Relaxed structures: amorphous Co64Ni15B14Ge7

A learned potential made each cell by melting and quenching, and DFT then relaxed it at 0 K.

A cell of the glass, with its volume free (14 B, 64 Co, 7 Ge and 15 Ni atoms), relaxed in r2SCAN:
100
Lattice="10.1131 0 0 0 10.1131 0 0 0 10.1131" pbc="T T T"
Ni 9.198 9.266 0.208
Co 3.855 1.54 0.464
Co 2.406 9.659 0.48
B 6.334 3.896 0.834
B 1.807 1.437 0.857
Co 6.171 1.826 0.936
Co 4.203 3.938 0.865
Co 8.492 7.112 0.904
Co 6.199 7.05 1.234
Co 6.363 9.627 1.32
Co 8.359 0.993 1.529
Co 0.656 7.98 1.496
Co 9.203 4.983 1.611
Co 1.397 5.634 1.596
Ge 3.985 6.386 1.589
B 7.231 5.257 1.673
Co 2.166 3.217 1.765
Co 0.521 0.243 1.942
B 4.895 0.68 2.158
Ge 9.864 2.709 2.155
Co 4.141 8.857 2.325
Co 7.5 3.199 2.363
Co 8.555 8.84 2.519
Co 2.835 0.931 2.643
B 2.055 9.182 2.584
Co 5.595 4.841 2.657
Ni 4.685 2.615 2.796
Ni 3.127 5.022 3.218
Co 9.851 6.642 3.229
Ni 2.334 7.328 3.183
Co 6.788 0.973 3.272
Co 7.477 6.527 3.274
B 9.278 0.447 3.436
Co 6.289 8.652 3.419
Co 0.839 4.41 3.586
Co 0.889 1.536 4.026
Co 8.601 4.459 3.992
Ni 4.813 6.786 4.004
Co 0.375 8.944 4.034
Co 4.686 0.58 4.199
Ni 2.721 2.95 4.196
Co 6.419 3.166 4.38
B 8.542 7.86 4.354
Co 8.693 2.073 4.487
Co 2.645 9.432 4.598
Co 4.536 4.344 4.884
Co 8.184 9.767 4.89
B 2.829 1.181 5.04
Co 6.6 5.366 5.087
Ge 1.193 6.678 5.073
B 6.187 9.722 5.126
Co 0.219 3.476 5.647
Co 8.801 6.155 5.606
Co 6.716 7.698 5.594
Ni 2.341 4.817 5.735
Co 6.602 1.438 5.815
Co 4.302 2.304 5.908
Ge 3.819 7.872 5.876
Co 0.217 0.603 6.035
Co 8.061 3.623 6.248
B 8.523 1.449 6.49
Ge 9.194 8.432 6.499
Co 4.689 10.018 6.546
B 2.525 0.248 6.57
Co 2.01 2.327 6.6
Co 4.768 5.859 6.581
Ni 1.494 8.56 6.584
Co 5.882 3.764 6.938
Co 6.997 9.567 7.131
Co 0.36 6.429 7.27
Co 6.961 5.926 7.421
B 5.51 1.74 7.501
Co 3.618 4.008 7.733
Co 9.869 2.416 7.805
Ni 2.784 6.55 7.767
Co 5.362 7.924 7.824
Co 1.278 4.398 7.87
Co 3.636 1.417 8.138
Co 7.395 1.88 8.117
Co 9.028 0.086 8.177
Ni 1.362 0.494 8.214
Ge 8.938 4.648 8.187
Co 3.31 9.094 8.338
Co 8.569 7.231 8.518
Ge 0.843 8.438 8.928
Ni 5.588 0.412 9.049
Ni 5.48 3.139 9.169
Co 4.797 5.764 9.16
Co 2.091 2.602 9.304
B 6.476 6.932 9.254
Ni 7.088 8.757 9.41
Co 0.294 6.186 9.706
B 7.625 0.65 9.795
Co 2.546 4.96 9.76
Ni 7.321 5.237 9.81
Ni 0.005 1.415 10.006
Co 8.136 2.906 10.032
Co 0.287 3.844 10.07
Co 2.553 7.286 10.093
Co 4.681 8.38 10.102

A cell of the glass, with its volume free (14 B, 64 Co, 7 Ge and 15 Ni atoms), relaxed in r2SCAN:
100
Lattice="10.1344 0 0 0 10.1344 0 0 0 10.1344" pbc="T T T"
Co 0.036 2.13 0.107
Co 4.983 3.468 0.161
B 8.532 0.92 0.257
Co 3.865 7.533 0.304
B 1.772 6.934 0.522
Ni 8.191 8.747 0.623
Co 2.972 5.281 1.016
Ni 1.031 8.736 1.034
Co 7.007 4.646 1.118
Ge 6.929 6.967 1.196
Co 6.883 0.533 1.318
Ni 2.025 1.4 1.344
Ge 3.142 9.477 1.517
Co 4.52 1.15 1.683
Co 1.201 3.705 1.656
Ge 9.174 5.055 1.828
Co 9.443 0.298 1.876
Co 8.483 2.569 1.931
Co 3.547 3.27 2.083
Co 4.957 5.485 2.126
Co 6.031 2.843 2.309
Co 0.979 6.174 2.255
Co 5.236 8.333 2.337
B 0.389 1.924 2.37
Co 2.992 7.276 2.495
Ge 9.931 8.184 2.915
Co 7.601 8.737 2.966
B 7.878 0.812 3.061
Ni 1.365 0.039 3.293
Co 5.932 0.335 3.444
Co 7.591 4.307 3.527
Co 6.76 6.466 3.465
Co 0.061 3.799 3.641
Co 2.65 4.879 3.634
Co 1.941 2.421 3.744
Co 3.829 9.691 3.805
Co 9.448 1.511 4.035
Co 4.308 2.064 4.006
Co 9.394 6.097 4.134
Co 5.039 4.319 4.161
Co 4.44 6.667 4.219
Co 6.922 2.26 4.426
Co 1.834 7.055 4.587
B 2.103 9.07 4.782
Co 6 8.389 4.855
Co 7.73 10.105 4.946
Ni 0.093 9.088 5.147
Co 8.254 7.732 5.249
Co 2.594 0.787 5.502
Ge 8.728 3.664 5.533
Co 3.051 3.379 5.639
Ni 1.001 4.862 5.598
Co 6.742 5.508 5.557
Co 5.147 0.642 5.69
Co 0.639 2.388 5.836
B 0.233 6.863 5.841
Co 3.828 8.477 5.779
B 9.402 0.764 5.872
Co 5.539 3.232 6.169
B 5.178 6.919 6.212
Co 3.411 5.762 6.276
Co 7.343 1.592 6.639
Co 8.878 5.731 6.705
Co 1.82 8.221 6.702
B 3.949 1.876 6.837
Ni 0.699 0.223 7.138
Co 6.993 7.394 7.137
Co 8.333 9.576 7.08
B 2.115 4.248 7.321
Co 5.84 9.375 7.31
Co 9.704 7.873 7.471
Ni 2.125 2.143 7.634
Co 7.487 3.803 7.608
Co 5.58 5.427 7.598
Ni 1.12 6.06 7.621
Ni 3.432 10.085 7.682
Co 0.217 3.788 7.925
Co 3.995 3.67 7.971
Co 4.276 7.633 8.015
Ni 5.504 1.663 8.119
Ge 9.154 1.754 8.116
B 9.558 5.626 8.587
Co 3.088 5.712 8.832
B 8.127 8.304 8.786
Co 7.655 6.073 8.975
Co 1.973 8.04 8.95
Co 7.166 0.119 9.054
Ge 1.723 0.321 9.348
B 6.589 4.354 9.277
Ni 9.665 9.791 9.284
Co 6.168 8.012 9.385
Co 3.582 1.729 9.581
Co 2.164 3.494 9.643
Ni 9.781 7.305 9.737
Co 8.854 4.079 9.775
Co 5.244 5.813 9.842
Ni 4.731 9.744 9.752
Co 7.233 2.46 9.862
Ni 0.796 5.316 10.021
B 5.57 1.4 10.126

A cell of the glass, with its volume free (14 B, 64 Co, 7 Ge and 15 Ni atoms), relaxed in r2SCAN:
100
Lattice="10.1232 0 0 0 10.1232 0 0 0 10.1232" pbc="T T T"
Co 3.53 3.83 0.01
Co 8.941 0.005 0.157
Co 9.373 4.538 0.202
Co 0.321 8.219 0.25
Co 6.45 0.28 0.431
Co 1.354 6.02 0.352
Co 4.892 2.048 0.936
Co 5.98 7.974 0.899
Co 4.214 9.721 1.016
Co 1.723 9.909 1.028
Ge 1.355 3.419 1.083
Co 5.784 4.136 1.115
Ni 7.364 5.911 1.264
B 9.72 6.389 1.287
B 8.432 1.469 1.432
Co 8.423 8.061 1.583
Co 3.458 7.408 1.658
Co 3.067 5.047 1.847
Ni 0.31 1.567 1.995
Co 2.903 1.738 2.021
Co 8.69 3.44 2.173
Co 6.759 2.185 2.353
Ni 0.565 5.004 2.464
Co 5.113 5.985 2.458
Co 1.118 7.465 2.486
Co 7.12 9.764 2.483
Ge 9.995 9.493 2.596
B 5.232 8.765 2.653
Co 4.924 0.673 3.04
Co 8.92 6.445 3.129
Ge 2.787 9.325 3.059
Ni 4.728 3.393 3.161
Co 6.959 4.819 3.361
Co 6.694 7.395 3.354
Ni 8.754 1.072 3.59
Co 2.329 3.472 3.689
B 8.978 4.628 3.912
B 6.772 0.959 4.013
B 3.573 1.823 3.987
Co 0.104 3.076 3.989
Ni 1.556 1.004 4.07
Ge 2.904 5.768 4.064
Ni 4.238 7.708 4.103
B 0.04 7.644 4.18
Co 8.439 8.744 4.341
Co 7.585 2.863 4.594
B 5.861 3.835 4.749
Ni 0.553 5.769 4.742
Co 5.945 9.304 4.69
Co 1.869 8.028 4.96
Co 5.446 5.846 5.076
Co 5.333 1.859 5.187
Co 7.967 6.202 5.185
Co 3.552 9.834 5.283
Ni 9.855 1.564 5.717
Co 4.063 3.995 5.691
Co 7.573 0.631 5.833
Co 2.897 1.952 5.809
Co 9.162 4.125 5.879
Ni 1.521 3.784 5.967
Co 9.823 7.722 6.146
B 9.12 9.606 6.263
Co 2.854 6.218 6.355
Co 7.389 8.289 6.445
Co 1.121 9.863 6.383
B 8.193 2.49 6.496
Co 4.951 7.805 6.507
Co 6.759 4.225 6.567
B 6.548 6.385 6.7
Co 5.344 10.119 6.845
B 4.697 2.129 7.114
Ge 0.525 5.459 7.133
Co 2.86 8.429 7.336
Co 8.426 6.026 7.454
Co 3.068 0.607 7.594
Co 1.087 2.003 7.647
Ni 6.682 1.967 7.628
Co 4.925 5.573 7.576
Co 3.213 3.287 7.814
Co 9.039 0.96 7.909
Co 8.928 3.46 8.146
Co 0.962 7.418 8.239
Co 9.052 8.642 8.226
Co 7.033 9.848 8.4
Co 6.625 7.353 8.589
Ge 2.891 5.827 8.712
Ni 5.43 3.499 8.818
Co 1.023 9.922 8.817
Ni 1.184 4.041 8.883
Co 4.822 8.814 8.908
Co 4.796 1.128 9.016
Ge 7.192 4.884 9.217
B 3.082 10.023 9.514
Co 2.368 1.747 9.695
Co 8.832 6.754 9.651
Ni 10.008 2.077 9.821
Co 2.703 8.065 9.769
B 7.658 8.56 9.93
Ni 7.533 2.448 10.008
Co 4.942 6.061 10.023

A cell of the glass, with its volume free (14 B, 64 Co, 7 Ge and 15 Ni atoms), relaxed in r2SCAN:
100
Lattice="10.1367 0 0 0 10.1367 0 0 0 10.1367" pbc="T T T"
Co 7.235 8.85 0.131
Co 2.133 1.837 0.179
B 0.877 0.227 0.298
Co 8.322 2.784 0.42
B 9.11 7.864 0.393
Co 6.416 1.19 0.478
Co 4.579 2.756 0.458
Co 0.553 3.783 0.538
Co 4.667 5.124 0.451
Co 2.211 5.689 0.472
Co 4.096 0.338 0.739
Co 2.675 8.393 0.845
Co 7.188 6.368 0.887
Co 5.038 8.341 0.938
B 2.824 3.77 1.012
Co 8.644 0.318 1.123
B 8.358 4.745 1.154
Co 9.803 6.177 1.228
B 2.161 0.181 1.561
Ni 0.437 8.926 1.589
Co 6.576 3.967 1.704
Co 0.237 1.659 1.874
B 5.679 5.658 2.203
Co 3.897 6.642 2.204
Co 8.304 8.141 2.152
Ni 6.441 9.791 2.307
Co 2.785 2.018 2.435
Ge 1.586 6.889 2.376
Ni 7.678 1.878 2.509
Co 9.374 3.755 2.547
Co 5.121 1.637 2.611
Co 1.698 4.335 2.583
Ni 4.252 4.1 2.705
Co 6.154 7.48 2.887
Co 3.796 9.436 2.859
Co 8.063 5.829 3.179
B 9.646 9.568 3.223
B 6.263 3.085 3.409
Co 1.384 0.246 3.477
Ni 9.965 7.476 3.653
Ni 0.743 2.67 4.049
Co 6.047 5.028 4.186
Co 7.967 9.066 4.194
Co 2.464 5.77 4.286
Co 6.722 1.01 4.427
Co 8.016 3.239 4.435
Co 9.178 1.086 4.519
Co 0.043 5.099 4.543
Co 4.483 7.021 4.472
Ge 2.933 3.109 4.568
Co 3.865 0.86 4.745
Ge 5.501 9.178 4.699
Ge 2.537 8.801 4.901
Co 5.36 2.736 5.101
Co 6.813 7.15 5.18
Co 0.106 9.257 5.266
Co 1.545 1.068 5.71
Co 4.092 4.844 5.671
Ge 8.085 5.072 5.768
Co 1.165 6.945 5.826
Co 8.956 7.362 5.754
Ni 9.815 3.09 6.191
B 5.373 6.209 6.304
Co 7.63 1.839 6.384
Co 1.761 4.495 6.353
Co 3.398 7.168 6.507
Co 7.785 9.473 6.49
Co 5.584 0.676 6.673
Co 3.834 2.651 6.858
Co 6.005 4.085 6.89
Ni 3.418 9.786 6.901
Co 5.503 8.201 6.976
Co 9.687 0.719 7.126
Ni 9.789 5.834 7.302
Co 0.068 8.445 7.421
Ni 7.031 6.171 7.473
B 2.014 8.216 7.574
Ge 1.673 2.08 7.809
Co 4.417 5.697 8.106
Co 1.992 6.103 8.115
Ge 8.367 3.148 8.154
B 7.046 8.653 8.239
Co 0.53 3.978 8.357
Co 6.049 2.199 8.451
B 4.73 3.713 8.53
Co 7.711 0.585 8.621
Ni 1.697 9.962 8.624
Co 3.872 1.353 8.724
Ni 8.503 7.406 8.738
Ni 3.584 8.187 8.772
Co 5.414 9.769 8.879
Ni 2.864 3.898 9.054
Co 6.475 4.435 9.336
Co 5.827 7.148 9.258
Co 9.538 9.496 9.348
Co 10.015 1.694 9.412
Ni 8.748 5.082 9.4
B 0.52 5.644 9.494
Co 0.872 7.638 9.594
B 3.798 6.806 10.101
